Relaxed surfaces of Hg5In2Te8 (I-4m2)

Miller indices refer to the conventional cell with roughly a = 9.0 Å, c = 12.7 Å. A slab's termination, or an adsorbate's site, needn't be the most stable one. Unless it was free, the lattice is the bulk crystal's, which may come from another functional.

A (100) slab (15 Hg, 6 In and 24 Te atoms), relaxed in r2SCAN+rVV10:
45
Lattice="9.0684 0 0 0 12.6655 0 0 0 28.3486" pbc="T T F"
Te 4.534 1.625 7.137
Te 0 1.432 7.319
Hg 2.242 2.833 8.105
Hg 6.826 2.833 8.105
Hg 4.534 12.463 9.288
Te 2.213 10.883 9.409
Te 6.855 10.883 9.409
Te 2.51 5.083 9.683
Te 6.559 5.083 9.683
In 0 12.587 9.719
In 0 5.992 10.3
Te 4.534 1.536 11.748
Te 4.534 7.834 11.715
Hg 2.192 3.14 11.79
Hg 6.876 3.14 11.79
Te 0 8.182 11.951
Hg 2.577 9.805 11.984
Hg 6.491 9.805 11.984
Te 0 1.447 12.093
In 4.534 0.073 14.174
Te 2.301 4.765 14.174
Te 6.767 4.765 14.174
Hg 0 6.446 14.174
In 4.534 6.554 14.174
Te 2.062 11.425 14.174
Te 7.006 11.425 14.174
Te 0 1.447 16.255
Te 0 8.182 16.397
Hg 2.577 9.805 16.364
Hg 6.491 9.805 16.364
Te 4.534 1.536 16.6
Hg 2.192 3.14 16.559
Hg 6.876 3.14 16.559
Te 4.534 7.834 16.633
In 0 5.992 18.049
In 0 12.587 18.63
Te 2.51 5.083 18.666
Te 6.559 5.083 18.666
Te 2.213 10.883 18.94
Te 6.855 10.883 18.94
Hg 4.534 12.463 19.06
Hg 2.242 2.833 20.244
Hg 6.826 2.833 20.244
Te 0 1.432 21.03
Te 4.534 1.625 21.212
